Relaxed structures from a DFT study of C on O's site next to interstitial H in SiO2 (P3221)

They can include metastable forms and reference structures, such as a clean host or a free molecule. Learned potentials proposed many of the starting structures, and made any amorphous part.

A periodic cell (CHO95Si48, charge +1), relaxed in r2SCAN:
145
Lattice="-12.2978 4.2601 0 -2.4596 -12.7802 0 7.3787 4.2601 10.8319" pbc="T T T"
Si -6.076 -10.535 0.005
Si -8.512 -6.254 0.002
Si -3.617 -6.234 0.006
Si -6.068 -2.011 0.001
Si -8.509 2.202 0.03
Si -13.448 -6.1 0.123
O -4.592 -10.323 0.62
O -2.143 -6.019 0.625
O -9.517 -1.752 0.638
O -4.599 -1.79 0.628
O -11.983 2.539 0.603
O -11.957 -5.957 0.662
O -7.06 -6.01 0.651
O -7.057 2.453 0.664
O -9.52 -6.769 1.161
O -4.602 -6.742 1.18
O -11.977 -2.5 1.159
O -7.061 -2.501 1.179
O -2.143 -2.51 1.151
O -9.547 1.738 1.17
O -4.587 1.746 1.193
O -2.134 -10.944 1.255
Si -3.65 -10.768 1.849
Si -10.958 -6.518 1.83
Si -6.064 -6.513 1.821
Si -1.145 -6.534 1.788
Si -8.525 -2.261 1.81
Si -3.605 -2.275 1.804
Si -11.013 2.001 1.793
Si -6.049 1.972 1.835
O -1.655 -7.954 2.377
O -11.539 -7.902 2.412
O -6.586 -7.904 2.449
O -9.053 -3.646 2.446
O 0.717 -3.632 2.411
O -4.125 -3.645 2.478
O -6.566 0.589 2.479
O -1.657 0.614 2.48
O -3.592 -9.627 2.98
O -10.896 -5.424 3.009
O -6.006 -5.4 2.993
O -1.096 -5.443 2.98
O -8.473 -1.144 2.978
O -3.542 -1.142 2.955
O 1.354 -1.139 2.953
O -5.999 3.108 2.979
Si -7.528 -8.518 3.61
Si -2.595 -8.502 3.578
Si -9.968 -4.256 3.628
Si -5.077 -4.252 3.637
Si -0.178 -4.269 3.599
Si -7.542 0 3.625
Si -2.62 -0.008 3.629
Si -10.008 4.269 3.593
O -8.479 -7.372 4.23
O -3.484 -7.297 4.158
O -8.475 1.166 4.233
O 1.354 1.164 4.214
O -10.918 -3.117 4.259
O -6.022 -3.106 4.275
O -1.123 -3.14 4.257
O -3.555 1.146 4.252
O 0.789 -4.865 4.749
O -1.684 -9.12 4.757
O -9.026 -4.86 4.796
O -4.168 -4.861 4.831
O -6.644 -0.613 4.823
O -1.704 -0.637 4.801
O -9.078 3.662 4.763
O -4.138 3.654 4.785
Si -8.533 -6.269 5.41
Si -3.6 -6.263 5.388
Si 1.3 -6.244 5.405
Si -6.09 -1.99 5.439
Si -1.171 -2.025 5.426
Si -8.544 2.28 5.402
Si -3.624 2.264 5.421
Si 1.298 2.27 5.393
O -9.533 -1.737 6.049
O -7.084 2.534 6.04
O 2.763 2.498 6.028
O -7.064 -6.067 6.051
O -2.169 -6.007 6.081
O 0.288 -1.789 6.063
O -4.627 -1.736 6.07
O -2.164 2.494 6.062
O -4.602 -6.9 6.489
O 0.307 -6.736 6.58
O -7.066 -2.494 6.643
O -2.174 -2.529 6.599
O 2.764 -2.495 6.573
O -4.633 1.758 6.579
O 0.304 1.76 6.558
O -7.078 6.014 6.573
Si -6.051 -6.674 7.146
Si -1.153 -6.518 7.231
Si 1.304 -2.275 7.223
Si -8.559 -2.244 7.219
Si -3.62 -2.226 7.225
Si -6.098 2.004 7.203
Si -1.15 1.99 7.214
Si 3.751 1.985 7.198
O -6.65 0.609 7.808
O 3.223 0.607 7.842
O -4.157 4.75 7.793
O -1.663 -7.911 7.861
O 3.235 -7.892 7.875
O 0.802 -3.668 7.865
O -4.218 -3.592 7.888
O -1.666 0.599 7.851
O -5.895 -5.6 8.356
O -1.092 -5.407 8.405
O 3.822 -5.422 8.425
O 1.366 -1.161 8.392
O -3.552 -1.138 8.409
O -6.044 3.07 8.418
O -1.073 3.098 8.388
O 3.812 3.104 8.367
Si 2.272 -8.533 9.015
Si -5.015 -4.434 8.988
Si -0.14 -4.266 9.035
Si -7.567 0.04 8.999
Si -2.594 0.008 9.033
Si 2.296 -0.002 9.019
Si -5.081 4.218 9.013
Si -0.133 4.24 9.024
H -7.277 -3.375 9.38
O -5.981 5.408 9.631
O 1.346 -7.393 9.67
C -6.248 -3.23 9.718
O -1.07 -3.111 9.668
O 3.805 -3.1 9.671
O 1.354 1.14 9.658
O -3.533 1.155 9.661
O -1.079 5.385 9.666
O -4.1 -4.907 10.213
O 0.789 -4.887 10.205
O -1.668 -0.612 10.2
O 3.243 -0.595 10.19
O -6.567 -0.548 10.157
O -4.134 3.649 10.19
O 0.798 3.641 10.2
O 5.712 3.642 10.16
Si 6.226 2.248 10.809
Si -3.596 2.269 10.83

A periodic cell (CHO95Si48, net moment 1 μB), relaxed in r2SCAN:
145
Lattice="-12.2978 4.2601 0 -2.4596 -12.7802 0 7.3787 4.2601 10.8319" pbc="T T T"
Si -6.094 -10.518 0.003
Si -8.491 -6.278 0.016
Si -6.086 -1.991 0.001
Si -8.544 2.277 0.001
H -11.64 -4.799 0.359
O -7.013 -6.032 0.612
O -2.145 -6.042 0.568
C -11.949 -5.802 0.634
O -4.626 -1.762 0.645
O -12.002 2.514 0.641
O -7.087 2.517 0.648
O -4.64 -10.277 0.651
O -9.528 -1.742 0.66
O -2.204 -11.099 1.137
O -11.994 -2.497 1.145
O -9.414 -6.827 1.226
O -4.577 -6.752 1.191
O -7.08 -2.519 1.163
O -2.164 -2.491 1.162
O -9.544 1.753 1.157
O -4.634 1.761 1.169
Si -3.639 -10.805 1.804
Si -6.048 -6.525 1.813
Si -1.169 -6.52 1.764
Si -8.532 -2.272 1.818
Si -3.625 -2.267 1.809
Si -11.002 1.999 1.801
Si -6.089 2.013 1.814
Si -10.884 -6.577 1.87
O -11.473 -7.975 2.433
O -1.683 -7.905 2.409
O -9.073 -3.657 2.446
O -4.138 -3.656 2.449
O 0.767 -3.65 2.427
O -6.574 -7.908 2.455
O -6.612 0.628 2.452
O -1.724 0.605 2.453
O -1.127 -5.392 2.92
O -3.531 -9.686 2.965
O -6.013 -5.403 2.976
O -8.452 -1.163 2.99
O -3.573 -1.163 2.989
O 1.368 -1.157 2.978
O -6.011 3.133 2.978
O -10.785 -5.548 3.123
Si -7.523 -8.51 3.619
Si -2.601 -8.527 3.587
Si -5.07 -4.265 3.622
Si -0.176 -4.27 3.583
Si -7.529 -0.002 3.622
Si -2.641 -0.013 3.627
Si -9.977 4.245 3.603
Si -9.943 -4.288 3.657
O -3.541 -7.386 4.232
O -10.963 -3.18 4.237
O -1.095 -3.123 4.245
O 1.398 1.156 4.22
O -8.443 -7.347 4.256
O -5.997 -3.117 4.272
O -8.475 1.135 4.264
O -3.577 1.128 4.274
O -1.649 -9.126 4.748
O 0.752 -4.921 4.733
O -4.136 -4.892 4.783
O -8.963 -4.811 4.833
O -6.58 -0.608 4.781
O -1.691 -0.625 4.784
O -9.066 3.64 4.792
O -4.144 3.637 4.79
Si -3.599 -6.279 5.407
Si 1.287 -6.296 5.378
Si -8.494 -6.237 5.432
Si -6.065 -1.991 5.431
Si -1.153 -2.008 5.414
Si -8.534 2.259 5.425
Si -3.628 2.251 5.435
Si 1.326 2.268 5.392
O -2.133 -6.039 6.035
O -9.526 -1.81 5.957
O 0.31 -1.766 6.046
O 2.78 2.5 6.048
O -7.027 -6.033 6.061
O -4.606 -1.751 6.074
O -7.071 2.507 6.056
O -2.163 2.477 6.069
O -4.579 -6.797 6.585
O 0.322 -6.765 6.586
O -7.073 -2.472 6.6
O -2.146 -2.515 6.585
O 2.771 -2.503 6.596
O -4.623 1.755 6.609
O 0.315 1.774 6.553
O -7.052 6.042 6.585
Si -6.038 -6.551 7.225
Si -1.143 -6.526 7.216
Si -8.564 -2.251 7.175
Si -3.601 -2.26 7.232
Si 1.307 -2.254 7.223
Si -6.089 2.001 7.234
Si -1.134 2.001 7.22
Si 3.778 2.005 7.217
O -1.662 -7.905 7.869
O 3.23 -7.882 7.858
O -4.134 -3.637 7.876
O 0.784 -3.638 7.86
O -6.637 0.625 7.872
O -1.616 0.61 7.885
O 3.257 0.621 7.864
O -4.129 4.851 7.854
O 3.695 -5.333 8.278
O -5.976 -5.441 8.394
O -1.091 -5.399 8.372
O -3.511 -1.135 8.392
O 1.367 -1.124 8.378
O -6.02 3.119 8.4
O -1.078 3.125 8.381
O 3.828 3.124 8.382
Si 2.299 -8.507 9.022
Si -5.082 -4.26 9.028
Si -0.155 -4.257 9.019
Si -7.658 0.027 8.976
Si -2.564 -0.001 9.039
Si 2.301 0.022 9.022
Si -5.074 4.264 9.026
Si -0.152 4.275 9.031
O -6.067 -3.131 9.621
O 3.732 -3.057 9.607
O 1.359 1.178 9.64
O 1.353 -7.373 9.668
O -1.089 -3.107 9.654
O -3.503 1.153 9.671
O -6.003 5.416 9.662
O -1.088 5.432 9.653
O -4.154 -4.85 10.213
O 0.766 -4.873 10.194
O -6.826 -0.658 10.166
O -1.671 -0.631 10.233
O 3.211 -0.577 10.218
O -4.13 3.657 10.19
O 0.761 3.661 10.216
O 5.695 3.656 10.185
Si -6.176 -2.004 10.784
Si 3.743 -1.979 10.812
Si -3.597 2.281 10.83
Si 6.217 2.274 10.829

A periodic cell (CHO95Si48, charge -1), relaxed in r2SCAN:
145
Lattice="-12.2978 4.2601 0 -2.4596 -12.7802 0 7.3787 4.2601 10.8319" pbc="T T T"
Si -6.093 -10.518 0.013
Si -6.083 -1.986 0.003
Si -1.154 -1.987 0.001
Si -8.519 -6.289 0.057
H -11.703 -4.776 0.43
C -11.875 -5.841 0.538
O -6.99 -6.06 0.566
O -2.137 -6.033 0.562
O -4.623 -1.756 0.649
O -11.998 2.507 0.649
O -7.089 2.529 0.646
O -4.65 -10.275 0.67
O -9.518 -1.738 0.657
O -2.208 -11.145 1.113
O -4.563 -6.759 1.191
O -11.983 -2.463 1.153
O -7.075 -2.513 1.166
O -2.163 -2.492 1.162
O -9.537 1.744 1.153
O -4.645 1.752 1.165
O -9.34 -6.792 1.342
Si -3.61 -10.822 1.788
Si -10.921 -6.536 1.801
Si -6.049 -6.535 1.786
Si -1.163 -6.511 1.761
Si -8.533 -2.277 1.819
Si -3.622 -2.268 1.811
Si -10.987 2.005 1.805
Si -6.095 2.021 1.812
O -11.443 -7.976 2.414
O -1.692 -7.875 2.421
O -9.07 -3.658 2.446
O -4.136 -3.658 2.445
O -11.512 0.613 2.431
O -6.625 0.636 2.448
O -6.564 -7.912 2.452
O -1.728 0.602 2.458
O -6.02 -5.405 2.947
O -1.129 -5.373 2.912
O -3.51 -9.702 2.958
O -8.456 -1.164 2.988
O -3.573 -1.167 2.992
O 1.39 -1.155 2.981
O -6.002 3.13 2.984
O -10.769 -5.576 3.145
Si -7.515 -8.507 3.617
Si -2.592 -8.538 3.582
Si -9.946 -4.313 3.647
Si -5.077 -4.278 3.607
Si -0.166 -4.266 3.578
Si -7.533 -0.004 3.619
Si -2.642 -0.013 3.629
Si -9.942 4.262 3.576
O -3.548 -7.415 4.246
O -10.947 -3.184 4.238
O -1.082 -3.115 4.234
O 1.416 1.147 4.225
O -8.422 -7.353 4.278
O -6.007 -3.132 4.256
O -8.476 1.127 4.274
O -3.585 1.121 4.279
O -1.636 -9.127 4.746
O 0.754 -4.925 4.73
O -4.145 -4.914 4.765
O -8.944 -4.799 4.832
O -6.575 -0.618 4.766
O -1.706 -0.631 4.796
O -9.052 3.64 4.784
O -4.127 3.633 4.782
Si -3.603 -6.293 5.404
Si 1.296 -6.301 5.373
Si -8.483 -6.225 5.431
Si -6.068 -2.005 5.416
Si -1.166 -2.017 5.417
Si -3.627 2.248 5.437
Si -8.543 2.259 5.427
Si 1.337 2.264 5.385
O -2.136 -6.042 6.029
O -9.526 -1.801 5.967
O -4.604 -1.775 6.043
O -7.016 -6.019 6.064
O 0.289 -1.764 6.061
O -7.087 2.492 6.079
O -2.164 2.459 6.078
O 2.782 2.503 6.059
O 0.32 1.778 6.548
O -4.577 -6.798 6.591
O 0.323 -6.762 6.58
O -2.162 -2.561 6.566
O -7.076 -2.479 6.584
O 2.747 -2.505 6.586
O -4.631 1.761 6.605
O -7.042 6.058 6.59
Si -6.034 -6.538 7.234
Si -1.141 -6.52 7.211
Si -3.609 -2.261 7.225
Si -8.557 -2.248 7.181
Si 1.293 -2.246 7.231
Si -6.09 1.99 7.249
Si -1.126 1.996 7.229
Si 3.788 2.012 7.221
O -4.134 4.858 7.849
O -1.65 -7.899 7.87
O 3.228 -7.88 7.856
O -4.163 -3.611 7.897
O 0.763 -3.615 7.892
O -6.617 0.613 7.893
O -1.584 0.62 7.923
O 3.277 0.627 7.873
O 3.71 -5.33 8.279
O -3.492 -1.083 8.309
O -5.971 -5.437 8.4
O -1.093 -5.394 8.366
O 1.374 -1.105 8.369
O -6.015 3.119 8.405
O -1.07 3.143 8.37
O 3.831 3.13 8.387
Si 2.306 -8.502 9.027
Si -0.179 -4.25 9.043
Si -7.63 0.004 9.009
Si 2.312 0.027 9.025
Si -5.066 4.265 9.026
Si -0.145 4.284 9.029
Si -5.121 -4.222 9.056
Si -2.561 -0.012 9.058
O -6.165 -3.154 9.626
O 3.747 -3.06 9.601
O 1.375 1.186 9.643
O 1.359 -7.372 9.674
O -1.134 -3.135 9.696
O -3.488 1.17 9.662
O -5.998 5.414 9.667
O -1.076 5.441 9.653
O -4.176 -4.851 10.214
O 0.758 -4.879 10.2
O -6.831 -0.67 10.205
O -1.64 -0.637 10.227
O 3.215 -0.583 10.219
O -4.114 3.664 10.184
O 0.766 3.664 10.215
O 5.695 3.651 10.189
Si -6.081 -2 10.823
Si 3.753 -1.988 10.808
Si -3.588 2.282 10.827
Si -1.169 6.554 10.829
